Relaxed structures from a DFT study of the intrinsic stacking fault on (111) in a random zinc-blende ZnSe0.75S0.25 alloy

They can include metastable forms and reference structures, such as a clean host or a free molecule. Learned potentials proposed many of the starting structures, and made any amorphous part.

The alloy (18 S, 54 Se and 72 Zn atoms), relaxed in r2SCAN:
144
Lattice="11.8718 -6.8542 0 0 13.7083 0 1.9786 1.1424 19.4074" pbc="T T T"
Zn 11.792 -2.347 0.374
Zn 1.892 1.095 0.375
Zn 9.877 1.158 0.381
Zn 3.955 4.573 0.41
Zn 7.922 4.675 0.394
Zn 11.851 4.665 0.386
Zn 1.978 7.998 0.385
Zn 6.026 7.956 0.372
Zn 9.9 7.988 0.437
Zn 3.97 11.409 0.381
Zn 7.993 -2.335 0.456
Zn 5.939 1.147 0.475
S 7.926 -2.302 2.805
Se 11.826 -2.334 2.825
Se 1.958 1.14 2.824
S 5.951 1.123 2.819
Se 9.846 1.127 2.82
Se 3.986 4.557 2.849
Se 7.93 4.604 2.849
Se 11.831 4.616 2.834
Se 1.97 7.994 2.823
Se 5.993 7.999 2.822
S 9.894 7.998 2.82
Se 3.991 11.442 2.819
Zn 9.818 -1.186 3.607
Zn 6.027 -1.117 3.563
Zn 4.021 2.221 3.596
Zn 7.839 2.277 3.614
Zn 11.837 2.301 3.626
Zn 1.958 5.68 3.628
Zn 3.984 9.138 3.617
Zn 8.003 9.181 3.585
Zn 11.799 -4.63 3.693
Zn 5.954 5.724 3.736
Zn 9.879 5.812 3.738
Zn 1.983 12.556 3.651
Se 5.953 -1.132 6.027
Se 3.956 2.287 6.046
Se 7.968 9.107 6.043
S 11.84 -4.613 6.058
Se 9.89 -1.163 6.055
Se 7.89 2.341 6.07
Se 11.846 2.324 6.074
Se 1.988 5.678 6.071
S 5.98 5.705 6.09
S 9.874 5.75 6.109
Se 3.977 9.118 6.061
Se 1.937 12.571 6.095
Zn 11.865 -2.391 6.835
Zn 1.918 1.193 6.846
Zn 5.969 7.924 6.836
Zn 7.906 -2.307 6.897
Zn 5.931 1.146 6.919
Zn 9.866 1.145 6.875
Zn 4.05 4.597 6.853
Zn 11.777 4.62 6.933
Zn 7.93 4.654 6.914
Zn 1.961 7.993 6.866
Zn 9.959 7.963 6.916
Zn 3.965 11.43 6.876
Se 7.904 -2.306 9.341
Se 11.852 -2.317 9.287
Se 1.947 1.137 9.302
Se 9.878 1.191 9.323
Se 4.006 4.561 9.31
S 7.959 4.583 9.286
S 11.815 4.601 9.292
S 9.906 7.949 9.275
Se 1.965 8.016 9.308
Se 5.983 7.969 9.286
Se 3.952 11.442 9.325
Se 5.942 1.162 9.367
Zn 9.88 5.721 10.048
Zn 11.788 -4.626 10.096
Zn 9.89 -1.12 10.121
Zn 11.868 2.389 10.091
Zn 1.984 5.699 10.095
Zn 6.047 5.672 10.098
Zn 3.984 9.131 10.107
Zn 8.012 9.072 10.092
Zn 1.881 12.522 10.076
Zn 5.937 -1.132 10.226
Zn 3.929 2.278 10.195
Zn 7.913 2.385 10.163
Se 11.881 -4.579 12.535
S 3.98 2.267 12.542
S 7.876 2.273 12.521
Se 11.857 2.298 12.541
Se 1.995 5.681 12.537
Se 5.983 5.678 12.543
Se 9.873 5.697 12.509
Se 7.925 9.139 12.544
Se 3.972 9.17 12.547
Se 1.992 12.567 12.53
S 5.938 -1.083 12.569
Se 9.848 -1.117 12.565
Zn 3.999 0.042 13.297
Zn 5.934 3.349 13.289
Zn 2.056 3.363 13.335
Zn 9.795 3.378 13.306
Zn 3.989 6.852 13.321
Zn 5.954 10.392 13.305
Zn 9.909 -3.419 13.383
Zn 11.872 -0.015 13.354
Zn 7.843 0.062 13.354
Zn 11.864 6.836 13.364
Zn 7.933 6.86 13.449
Zn 1.97 10.287 13.418
S 7.892 0.016 15.722
Se 5.96 3.418 15.737
Se 9.875 3.411 15.747
Se 5.943 10.307 15.748
Se 9.884 -3.434 15.824
Se 3.953 0.003 15.758
Se 11.855 -0.006 15.802
Se 1.969 3.413 15.791
Se 11.855 6.842 15.807
Se 3.979 6.876 15.76
S 7.947 6.864 15.8
S 1.974 10.275 15.762
Zn 7.909 -2.182 16.545
Zn 11.921 4.51 16.535
Zn 6.021 7.982 16.529
Zn 1.978 8.065 16.545
Zn 3.891 11.388 16.53
Zn 5.995 1.108 16.559
Zn 9.798 1.101 16.55
Zn 3.968 4.568 16.565
Zn 7.921 4.641 16.554
Zn 11.869 -2.294 16.694
Zn 1.973 1.135 16.671
Zn 9.844 7.964 16.664
S 13.8 -5.686 19.022
Se 7.959 -2.287 18.993
Se 9.873 1.104 19.005
Se 5.928 1.152 19.002
Se 3.936 4.553 19.003
Se 7.937 4.588 19.007
Se 11.867 4.602 18.98
Se 1.964 7.975 18.988
Se 5.973 8.005 18.977
S 9.944 8.023 19.019
Se 3.925 11.446 18.979
S 11.86 -2.345 19.05

The alloy (18 S, 54 Se and 72 Zn atoms), relaxed in r2SCAN:
144
Lattice="11.8718 -6.8542 0 0 13.7083 0 -1.9786 1.1424 19.4081" pbc="T T T"
Zn 11.793 -2.344 0.373
Zn 1.893 1.097 0.369
Zn 9.873 1.158 0.377
Zn 3.956 4.574 0.413
Zn 7.913 4.676 0.394
Zn 1.982 7.994 0.389
Zn 6.024 7.953 0.373
Zn 9.898 7.991 0.433
Zn 3.97 11.404 0.38
Zn -0.021 11.519 0.38
Zn 7.991 -2.335 0.457
Zn 5.935 1.148 0.481
S 9.892 -5.703 2.816
Se 3.994 -2.274 2.817
S 7.925 -2.303 2.807
Se 1.965 1.146 2.816
S 5.946 1.126 2.826
Se 9.845 1.124 2.814
Se -0.037 4.525 2.823
Se 7.914 4.607 2.849
Se 1.98 7.988 2.828
Se 5.989 7.992 2.823
Se -0.035 11.469 2.826
Se 3.99 4.56 2.855
Zn 7.991 -4.53 3.586
Zn 9.823 -1.191 3.603
Zn 1.99 -1.145 3.635
Zn 6.024 -1.116 3.564
Zn 4.019 2.232 3.611
Zn 7.841 2.278 3.609
Zn 1.966 5.675 3.647
Zn -0.03 9.148 3.609
Zn 3.991 9.135 3.634
Zn -0.065 2.228 3.68
Zn 9.873 5.81 3.707
Zn 5.945 5.729 3.769
Se 5.946 -1.131 6.026
S -0.02 2.243 6.042
Se 7.941 9.098 6.044
Se 9.902 -1.175 6.051
Se 1.948 -1.12 6.077
Se 3.945 2.306 6.066
Se 7.898 2.345 6.063
Se 1.997 5.669 6.094
S 5.957 5.715 6.13
S 9.866 5.746 6.069
Se 3.987 9.116 6.081
Se -0.015 9.166 6.054
Zn 9.962 -5.745 6.846
Zn 3.95 -2.276 6.882
Zn 7.907 -2.31 6.876
Zn 9.876 1.137 6.854
Zn 1.913 1.194 6.871
Zn 5.928 1.155 6.894
Zn 0.001 4.451 6.852
Zn 4.044 4.596 6.944
Zn 7.926 4.666 6.9
Zn 5.961 7.927 6.923
Zn 1.965 7.99 6.872
Zn -0.089 11.48 6.855
Se 7.89 -2.308 9.315
Se 1.977 1.177 9.336
Se 5.927 1.194 9.335
Se 9.879 1.155 9.298
Se 0.03 4.536 9.309
S 4.015 4.574 9.307
S 7.883 4.607 9.27
S 5.942 7.943 9.283
Se 2.013 7.977 9.313
Se 9.881 7.975 9.3
Se -0.022 11.446 9.31
Se 3.951 11.413 9.332
Zn 5.941 5.714 10.047
Zn 9.899 -1.156 10.107
Zn 5.927 -1.114 10.14
Zn 7.921 2.397 10.082
Zn 2.08 5.66 10.076
Zn 9.8 5.665 10.102
Zn 0.011 9.14 10.11
Zn 4.052 9.08 10.092
Zn 7.839 9.073 10.073
Zn 1.972 -1.121 10.196
Zn -0.026 2.267 10.218
Zn 3.951 2.375 10.166
Se 9.911 -1.171 12.546
S 1.977 -1.081 12.548
S 3.915 2.268 12.523
Se 7.901 2.301 12.536
Se 2.022 5.675 12.529
Se 5.92 5.693 12.508
Se 9.905 5.713 12.547
Se 3.97 9.142 12.545
Se 7.928 9.126 12.521
Se 0.009 9.175 12.55
Se 5.889 -1.116 12.578
S 0.023 2.263 12.556
Zn 9.967 -3.491 13.336
Zn 0.047 0.037 13.303
Zn 1.978 3.351 13.291
Zn 5.836 3.375 13.303
Zn 0.037 6.855 13.32
Zn 1.997 10.398 13.297
Zn 5.958 -3.423 13.381
Zn 7.915 -0.01 13.356
Zn 3.879 0.058 13.355
Zn 9.881 3.431 13.427
Zn 7.904 6.84 13.368
Zn 3.973 6.857 13.437
S 3.933 0.013 15.722
Se 2.005 3.417 15.738
Se 5.918 3.41 15.746
Se 1.988 10.308 15.742
Se 9.885 -3.44 15.792
Se -0.001 0.001 15.763
Se 7.899 -0.003 15.804
S 9.888 3.421 15.77
Se 7.899 6.843 15.81
Se 0.025 6.879 15.759
S 3.991 6.862 15.792
Se 5.932 10.273 15.823
Zn 3.955 -2.185 16.543
Zn 9.896 1.211 16.548
Zn 7.961 4.511 16.538
Zn 2.068 7.983 16.524
Zn -0.062 11.385 16.533
Zn 2.04 1.108 16.562
Zn 5.84 1.1 16.551
Zn 0.013 4.57 16.563
Zn 3.964 4.641 16.552
Zn 7.914 -2.292 16.694
Zn 5.885 7.963 16.664
Zn 9.889 7.99 16.671
Se 4.003 -2.29 18.993
Se 1.97 1.149 19.004
Se 5.911 1.104 19.006
Se 9.879 1.124 18.99
Se -0.02 4.556 19.001
Se 3.976 4.586 19.005
Se 7.904 4.604 18.983
Se 2.016 8.003 18.973
S 5.985 8.023 19.019
S 9.842 8.024 19.022
Se -0.032 11.442 18.981
S 7.903 -2.341 19.051

The alloy (18 S, 54 Se and 72 Zn atoms), relaxed in r2SCAN:
144
Lattice="11.8718 -6.8542 0 0 13.7083 0 0 -2.2847 19.4085" pbc="T T T"
Zn 9.898 -5.721 0.431
Zn 3.974 -2.3 0.379
Zn 11.788 -2.345 0.374
Zn 1.894 1.095 0.37
Zn 9.873 1.16 0.382
Zn 3.953 4.569 0.413
Zn 7.917 4.668 0.392
Zn 11.854 4.661 0.384
Zn 1.979 7.998 0.383
Zn 6.024 7.953 0.367
Zn 7.991 -2.332 0.46
Zn 5.939 1.148 0.483
S 9.892 -5.704 2.812
Se 3.999 -2.267 2.816
S 7.925 -2.294 2.81
Se 11.824 -2.327 2.824
Se 1.966 1.144 2.818
S 5.956 1.124 2.829
Se 9.842 1.128 2.821
Se 7.922 4.591 2.847
Se 11.837 4.608 2.832
Se 1.972 7.996 2.821
Se 5.988 8 2.815
Se 3.985 4.553 2.853
Zn 7.994 -4.522 3.575
Zn 9.819 -1.18 3.618
Zn 1.991 -1.149 3.635
Zn 6.025 -1.113 3.579
Zn 4.028 2.218 3.613
Zn 7.842 2.269 3.641
Zn 11.833 2.289 3.631
Zn 1.958 5.683 3.626
Zn 3.983 9.141 3.622
Zn 11.807 -4.627 3.676
Zn 5.953 5.728 3.731
Zn 9.874 5.809 3.703
Se 7.947 -4.591 6.03
S 11.855 -4.608 6.038
Se 5.942 -1.127 6.047
Se 9.896 -1.155 6.069
Se 1.948 -1.136 6.076
Se 3.971 2.278 6.066
Se 7.897 2.324 6.105
Se 11.84 2.298 6.079
Se 1.991 5.685 6.068
S 5.979 5.718 6.083
S 9.865 5.746 6.064
Se 3.973 9.124 6.068
Zn 9.956 -5.742 6.831
Zn 1.918 1.184 6.848
Zn 0.001 4.463 6.831
Zn 4.053 4.603 6.836
Zn 3.953 -2.281 6.901
Zn 7.906 -2.302 6.892
Zn 11.776 4.621 6.852
Zn 7.927 4.66 6.894
Zn 5.958 7.933 6.856
Zn 1.968 7.996 6.887
Zn 5.936 1.136 6.985
Zn 9.874 1.138 6.954
Se 9.887 -5.731 9.282
Se 11.864 -2.284 9.283
Se 7.9 -2.239 9.333
Se 2.001 1.141 9.306
S 5.976 1.139 9.333
S 9.849 1.159 9.307
S 7.92 4.542 9.261
Se 4.016 4.556 9.287
Se 11.831 4.557 9.306
Se 1.969 8.012 9.333
Se 5.937 7.976 9.313
Se 3.962 -2.26 9.356
Zn 7.908 2.303 10.03
Zn 7.915 -4.552 10.118
Zn 9.901 -1.056 10.091
Zn 4.052 2.25 10.084
Zn 11.776 2.237 10.092
Zn 0.002 2.277 10.128
Zn 2.002 5.696 10.098
Zn 6.038 5.658 10.105
Zn 9.806 5.665 10.088
Zn 1.943 -1.148 10.185
Zn 5.931 -1.06 10.187
Zn 3.967 9.149 10.206
S 2.001 -1.16 12.536
S 5.897 -1.159 12.537
Se 9.882 -1.134 12.541
Se 3.996 2.253 12.535
Se 7.897 2.275 12.499
Se 1.989 5.739 12.541
Se 9.901 5.705 12.53
Se 0.014 9.141 12.541
Se 7.869 -4.548 12.562
Se 0.012 2.255 12.559
Se 5.946 5.714 12.552
S 3.963 9.196 12.555
Zn 0.077 -0.069 13.337
Zn 3.952 -0.075 13.286
Zn 7.82 -0.045 13.3
Zn 2.011 3.428 13.328
Zn 3.971 6.966 13.3
Zn 2.028 10.323 13.293
Zn 5.864 -3.373 13.358
Zn 9.886 -3.442 13.363
Zn 11.865 0.004 13.42
Zn 5.952 3.429 13.441
Zn 9.884 3.413 13.363
Zn 7.932 6.862 13.388
S 5.914 -3.412 15.724
Se 3.98 -0.007 15.735
Se 7.898 -0.012 15.743
Se 3.965 6.88 15.744
Se 11.862 -6.869 15.793
Se 9.874 -3.431 15.809
S 11.869 -0.004 15.764
S 5.967 3.436 15.796
Se 9.878 3.418 15.807
Se 1.999 3.452 15.765
Se 7.907 6.847 15.828
Se 1.979 10.287 15.756
Zn 11.87 -2.213 16.549
Zn 9.943 1.086 16.534
Zn 4.044 4.556 16.529
Zn 1.916 7.964 16.529
Zn 5.931 8.099 16.544
Zn 4.019 -2.316 16.559
Zn 7.818 -2.321 16.552
Zn 1.989 1.142 16.566
Zn 5.941 1.214 16.551
Zn 9.89 -5.72 16.696
Zn 7.864 4.534 16.664
Zn 11.869 4.562 16.672
Se 3.952 -2.275 19.003
Se 7.892 -2.322 19.007
Se 11.855 -2.305 18.991
Se 1.954 1.127 19.004
Se 5.954 1.157 19.004
Se 9.888 1.175 18.98
Se 3.992 4.573 18.977
S 7.963 4.59 19.02
S 11.823 4.593 19.023
Se 1.951 8.018 18.977
Se 5.983 7.992 18.992
S 9.878 -5.771 19.052

The alloy (18 S, 54 Se and 72 Zn atoms), relaxed in r2SCAN:
144
Lattice="11.8718 -6.8542 0 0 13.7083 0 -1.9786 1.1424 19.4076" pbc="T T T"
Zn 11.792 -2.347 0.364
Zn 1.899 1.099 0.372
Zn 9.873 1.158 0.391
Zn 3.955 4.573 0.415
Zn 7.918 4.675 0.398
Zn 1.977 7.996 0.387
Zn 6.024 7.952 0.375
Zn 9.9 7.989 0.431
Zn 3.973 11.406 0.371
Zn -0.018 11.52 0.39
Zn 7.992 -2.34 0.454
Zn 5.939 1.149 0.481
S 9.895 -5.707 2.813
Se 3.995 -2.27 2.808
S 7.926 -2.308 2.804
Se 1.969 1.148 2.821
S 5.952 1.128 2.827
Se 9.842 1.13 2.83
Se -0.047 4.521 2.813
Se 1.965 7.994 2.826
Se 5.987 7.991 2.826
Se -0.035 11.474 2.837
Se 3.984 4.56 2.856
Se 7.923 4.606 2.852
Zn 7.997 -4.536 3.577
Zn 9.821 -1.189 3.598
Zn 1.996 -1.145 3.633
Zn 6.028 -1.118 3.551
Zn 4.026 2.229 3.609
Zn 7.838 2.283 3.622
Zn 1.95 5.678 3.624
Zn 3.98 9.139 3.612
Zn -0.036 9.159 3.626
Zn -0.066 2.228 3.673
Zn 9.875 5.814 3.717
Zn 5.949 5.72 3.751
Se 9.893 -1.176 6.041
Se 5.954 -1.138 6.007
S -0.017 2.243 6.031
Se 7.959 9.085 6.031
Se 1.95 -1.117 6.069
Se 3.968 2.302 6.061
Se 7.895 2.342 6.076
Se 1.98 5.677 6.061
S 5.97 5.7 6.103
S 9.874 5.755 6.079
Se 3.968 9.116 6.051
Se -0.029 9.181 6.071
Zn 9.969 -3.489 6.848
Zn 5.974 -3.438 6.835
Zn 1.895 3.35 6.84
Zn 4.029 6.796 6.833
Zn -0.077 13.747 6.846
Zn 3.966 0.004 6.876
Zn 7.924 0.018 6.865
Zn 9.878 3.54 6.896
Zn 7.913 6.78 6.895
Zn -0.004 6.866 6.854
Zn 1.988 10.292 6.886
Zn 5.915 3.501 6.955
Se 9.909 -3.47 9.297
Se 3.968 0.023 9.326
Se 7.916 0.042 9.303
Se 1.99 3.403 9.307
S 5.95 3.453 9.316
S 9.843 3.473 9.26
Se 4.001 6.83 9.277
S 7.909 6.792 9.261
Se -0.011 6.888 9.299
Se 1.958 10.302 9.334
Se 5.961 10.256 9.284
Se -0.036 13.698 9.308
Zn 5.951 -1.155 10.126
Zn 9.886 -1.157 10.104
Zn 7.915 2.38 10.051
Zn 1.99 5.722 10.099
Zn 6.003 5.677 10.08
Zn 9.816 5.676 10.066
Zn 7.925 9.009 10.059
Zn 3.959 9.122 10.118
Zn -0.117 9.217 10.075
Zn 1.975 -1.11 10.195
Zn 0.014 2.268 10.209
Zn 4.041 2.332 10.159
Se 9.907 -1.179 12.547
S 3.938 2.26 12.521
Se 7.899 2.289 12.517
Se 2.006 5.693 12.549
Se 5.928 5.692 12.538
Se 9.91 5.715 12.526
Se 7.946 9.111 12.514
Se -0.022 9.19 12.527
S 1.979 -1.073 12.551
Se 5.893 -1.134 12.568
S 0.042 2.267 12.552
Se 3.946 9.151 12.566
Zn 9.979 -3.5 13.337
Zn 0.047 0.041 13.301
Zn 1.997 3.356 13.279
Zn 5.85 3.369 13.316
Zn 0.016 6.873 13.323
Zn 1.967 10.405 13.3
Zn 5.965 -3.44 13.368
Zn 7.912 -0.018 13.355
Zn 3.889 0.051 13.357
Zn 9.862 3.439 13.426
Zn 7.919 6.835 13.381
Zn 3.97 6.861 13.443
S 3.935 0.011 15.723
Se 2.01 3.42 15.73
Se 1.976 10.309 15.743
Se 9.888 -3.441 15.791
Se -0.003 0.003 15.76
Se 7.895 -0.004 15.802
Se 5.921 3.408 15.756
S 9.88 3.425 15.767
Se 7.903 6.844 15.82
Se 0.017 6.887 15.761
S 3.989 6.864 15.799
Se 5.932 10.268 15.813
Zn 3.953 -2.191 16.534
Zn 9.887 1.216 16.549
Zn 7.96 4.512 16.548
Zn 2.063 7.984 16.528
Zn -0.071 11.389 16.534
Zn 2.041 1.111 16.556
Zn 5.839 1.098 16.557
Zn 0.017 4.573 16.555
Zn 3.965 4.642 16.556
Zn 7.912 -2.295 16.687
Zn 5.885 7.963 16.665
Zn 9.894 7.993 16.677
S 9.848 -5.685 19.027
Se 4.004 -2.294 18.985
S 7.902 -2.346 19.043
Se 5.915 1.102 19.012
Se 9.875 1.124 18.991
Se 1.975 1.152 18.999
Se -0.018 4.556 18.995
Se 3.979 4.588 19.009
Se 7.908 4.603 18.992
Se 2.014 8.004 18.977
S 5.986 8.022 19.02
Se -0.034 11.444 18.98

The alloy (18 S, 54 Se and 72 Zn atoms), relaxed in r2SCAN:
144
Lattice="11.8718 -6.8542 0 0 13.7083 0 0 -2.2847 19.408" pbc="T T T"
Zn 9.899 -5.721 0.434
Zn 3.972 -2.299 0.372
Zn 11.791 -2.343 0.367
Zn 1.898 1.097 0.371
Zn 9.875 1.162 0.386
Zn 3.953 4.572 0.417
Zn 7.916 4.673 0.398
Zn 11.853 4.666 0.387
Zn 1.975 8.001 0.385
Zn 6.022 7.953 0.378
Zn 7.993 -2.336 0.455
Zn 5.939 1.148 0.48
S 9.891 -5.709 2.815
Se 3.999 -2.271 2.809
S 7.928 -2.309 2.805
Se 11.827 -2.33 2.816
Se 1.968 1.144 2.82
S 5.955 1.124 2.826
Se 9.848 1.13 2.825
Se 11.837 4.62 2.835
Se 1.968 7.998 2.823
Se 5.986 7.991 2.827
Se 3.984 4.555 2.858
Se 7.918 4.601 2.853
Zn 7.994 -4.536 3.58
Zn 9.821 -1.186 3.599
Zn 1.998 -1.149 3.633
Zn 6.031 -1.121 3.555
Zn 4.027 2.222 3.607
Zn 7.842 2.277 3.621
Zn 11.838 2.307 3.627
Zn 1.954 5.684 3.622
Zn 3.981 9.139 3.617
Zn 11.803 -4.627 3.668
Zn 9.871 5.81 3.714
Zn 5.945 5.722 3.751
Se 7.948 -4.62 6.035
S 11.848 -4.61 6.023
Se 9.885 -1.171 6.042
Se 5.958 -1.142 6.013
Se 1.957 -1.124 6.069
Se 3.97 2.294 6.056
Se 7.902 2.334 6.075
Se 11.845 2.33 6.071
Se 1.986 5.69 6.058
S 5.964 5.712 6.103
S 9.869 5.751 6.074
Se 3.972 9.117 6.058
Zn 11.797 -6.823 6.822
Zn 9.959 -3.486 6.84
Zn 11.863 0.013 6.845
Zn 1.894 3.358 6.808
Zn 5.967 -3.434 6.861
Zn 3.973 -0.005 6.885
Zn 7.917 0.015 6.89
Zn 5.923 3.508 6.924
Zn 9.88 3.537 6.902
Zn 4.029 6.807 6.862
Zn 7.913 6.784 6.895
Zn 1.993 10.286 6.896
Se 11.843 -6.881 9.278
Se 9.89 -3.465 9.286
Se 5.949 -3.446 9.316
Se 3.981 0.01 9.337
Se 7.902 0.037 9.333
Se 11.846 0.03 9.288
Se 1.996 3.417 9.266
S 5.969 3.468 9.277
S 9.848 3.465 9.267
Se 4.001 6.848 9.315
S 7.913 6.8 9.261
Se 1.964 10.283 9.346
Zn 7.916 -4.695 10.075
Zn 9.885 -1.159 10.118
Zn 0.016 2.264 10.12
Zn 11.758 2.347 10.085
Zn 4.06 2.353 10.076
Zn 7.907 2.385 10.056
Zn 1.97 5.723 10.091
Zn 6.014 5.673 10.079
Zn 9.821 5.677 10.052
Zn 5.95 -1.161 10.207
Zn 1.974 -1.123 10.183
Zn 3.959 9.138 10.203
Se 7.869 -4.579 12.533
S 2.013 -1.15 12.536
Se 4.005 2.277 12.532
Se 7.895 2.282 12.523
Se 5.942 5.72 12.537
Se 9.912 5.706 12.507
Se 1.978 5.753 12.539
Se 0.005 9.158 12.54
S 5.901 -1.185 12.554
Se 9.872 -1.163 12.565
Se 0.026 2.253 12.557
S 3.956 9.197 12.556
Zn 0.083 -0.069 13.335
Zn 3.964 -0.062 13.275
Zn 7.817 -0.049 13.303
Zn 2.014 3.441 13.332
Zn 3.967 6.967 13.299
Zn 2.025 10.332 13.293
Zn 9.882 -3.475 13.365
Zn 5.871 -3.4 13.362
Zn 11.85 0.011 13.412
Zn 9.881 3.427 13.376
Zn 7.938 6.845 13.383
Zn 5.954 3.445 13.455
S 5.92 -3.422 15.725
Se 3.984 -0.003 15.727
Se 7.897 -0.013 15.749
Se 3.963 6.879 15.743
Se 11.864 -6.871 15.79
Se 9.871 -3.442 15.809
S 11.864 -0.001 15.759
S 5.966 3.44 15.806
Se 9.878 3.421 15.817
Se 1.999 3.454 15.767
Se 7.909 6.84 15.821
Se 1.98 10.287 15.754
Zn 4.023 -2.315 16.549
Zn 11.865 -2.212 16.542
Zn 9.941 1.087 16.539
Zn 4.041 4.558 16.535
Zn 1.913 7.963 16.526
Zn 5.933 8.09 16.545
Zn 7.82 -2.324 16.553
Zn 1.991 1.141 16.561
Zn 5.942 1.215 16.555
Zn 9.891 -5.729 16.696
Zn 7.863 4.535 16.672
Zn 0.001 11.417 16.675
Se 3.954 -2.273 18.995
Se 7.894 -2.322 19.009
Se 11.854 -2.301 18.985
Se 1.958 1.129 19
Se 5.954 1.161 19.008
Se 9.886 1.178 18.985
Se 3.99 4.578 18.982
S 7.962 4.595 19.025
S 11.825 4.597 19.025
Se 1.946 8.02 18.974
Se 5.983 7.989 18.993
S 9.881 -5.773 19.05

The alloy (18 S, 54 Se and 72 Zn atoms), relaxed in r2SCAN:
144
Lattice="11.8718 -6.8542 0 0 13.7083 0 1.9786 1.1424 19.4078" pbc="T T T"
Zn 11.789 -2.345 0.364
Zn 1.896 1.098 0.372
Zn 9.873 1.159 0.386
Zn 3.953 4.574 0.42
Zn 7.917 4.673 0.397
Zn 11.853 4.666 0.386
Zn 1.973 8.002 0.387
Zn 6.023 7.952 0.375
Zn 9.899 7.987 0.431
Zn 3.971 11.407 0.371
Zn 7.993 -2.341 0.453
Zn 5.94 1.147 0.484
S 7.929 -2.309 2.803
Se 11.825 -2.328 2.813
S 5.956 1.126 2.829
Se 9.842 1.13 2.826
Se 1.97 1.15 2.821
Se 11.84 4.622 2.834
Se 1.967 8.001 2.826
Se 5.989 7.987 2.825
S 9.894 7.999 2.814
Se 4 11.438 2.808
Se 3.983 4.559 2.86
Se 7.92 4.601 2.852
Zn 9.819 -1.186 3.601
Zn 6.032 -1.12 3.553
Zn 4.03 2.227 3.609
Zn 7.841 2.28 3.629
Zn 11.831 2.307 3.623
Zn 1.95 5.685 3.62
Zn 3.987 9.139 3.614
Zn 7.995 9.172 3.576
Zn 2.001 12.565 3.631
Zn 11.804 -4.624 3.668
Zn 9.873 5.808 3.713
Zn 5.949 5.717 3.756
S 11.85 -4.608 6.023
Se 9.883 -1.17 6.044
Se 5.959 -1.139 6.01
Se 7.95 9.088 6.031
Se 3.977 2.299 6.06
Se 7.897 2.338 6.086
Se 11.829 2.324 6.067
Se 1.98 5.684 6.056
S 5.969 5.697 6.109
S 9.866 5.742 6.074
Se 3.979 9.115 6.053
Se 1.958 12.594 6.066
Zn 9.96 -3.485 6.839
Zn 1.901 3.351 6.814
Zn 4.029 6.796 6.841
Zn 11.786 6.886 6.815
Zn 3.978 0.003 6.883
Zn 7.917 0.021 6.89
Zn 11.864 0.01 6.852
Zn 9.872 3.534 6.926
Zn 7.913 6.784 6.888
Zn 1.983 10.282 6.855
Zn 5.975 10.28 6.859
Zn 5.924 3.498 6.966
Se 9.893 -3.461 9.285
Se 3.988 0.022 9.335
Se 7.907 0.049 9.333
Se 11.853 0.024 9.297
Se 2.006 3.401 9.276
S 5.968 3.452 9.33
S 9.834 3.463 9.298
Se 4.003 6.829 9.288
S 7.913 6.805 9.253
Se 11.822 6.831 9.267
Se 1.946 10.28 9.295
Se 5.964 10.279 9.315
Zn 11.886 -4.59 10.119
Zn 9.879 -1.157 10.118
Zn 11.763 2.348 10.085
Zn 7.91 2.369 10.132
Zn 1.981 5.71 10.089
Zn 6.021 5.682 10.073
Zn 9.809 5.683 10.071
Zn 7.924 9.01 10.079
Zn 3.947 9.136 10.102
Zn 1.967 12.58 10.106
Zn 5.958 -1.14 10.215
Zn 4.048 2.341 10.155
S 4.012 2.283 12.516
S 7.878 2.263 12.504
Se 11.832 2.286 12.541
Se 1.995 5.686 12.536
Se 5.979 5.69 12.529
Se 9.863 5.693 12.532
Se 7.909 9.127 12.538
Se 3.954 9.176 12.546
Se 11.909 -4.574 12.555
S 5.942 -1.087 12.563
Se 9.842 -1.136 12.564
Se 2.006 12.581 12.555
Zn 4.019 0.061 13.296
Zn 2.088 3.37 13.335
Zn 5.954 3.362 13.284
Zn 9.781 3.372 13.318
Zn 3.986 6.86 13.323
Zn 5.945 10.39 13.305
Zn 9.907 -3.438 13.372
Zn 11.864 -0.026 13.357
Zn 7.845 0.056 13.354
Zn 11.864 6.837 13.368
Zn 1.95 10.287 13.411
Zn 7.923 6.859 13.463
S 7.896 0.016 15.721
Se 5.967 3.423 15.732
Se 5.941 10.308 15.747
Se 9.884 -3.44 15.816
Se 3.961 0.012 15.757
Se 11.855 -0.008 15.803
Se 1.981 3.415 15.79
Se 9.873 3.41 15.758
Se 11.856 6.843 15.813
Se 3.979 6.88 15.761
S 7.942 6.865 15.811
S 1.968 10.277 15.758
Zn 7.912 -2.184 16.54
Zn 11.919 4.512 16.54
Zn 6.018 7.986 16.536
Zn 1.976 8.069 16.544
Zn 3.888 11.393 16.521
Zn 6.003 1.114 16.559
Zn 9.8 1.099 16.556
Zn 3.976 4.572 16.566
Zn 7.921 4.642 16.563
Zn 11.871 -2.3 16.684
Zn 1.977 1.137 16.67
Zn 9.843 7.963 16.668
S 13.803 -5.685 19.022
Se 7.96 -2.293 18.989
S 11.859 -2.348 19.042
Se 9.871 1.101 19.011
Se 5.932 1.153 19.001
Se 3.938 4.557 19.003
Se 7.932 4.586 19.014
Se 11.864 4.603 18.986
Se 1.96 7.979 18.987
Se 5.967 8.005 18.983
S 9.941 8.02 19.022
Se 3.923 11.447 18.972
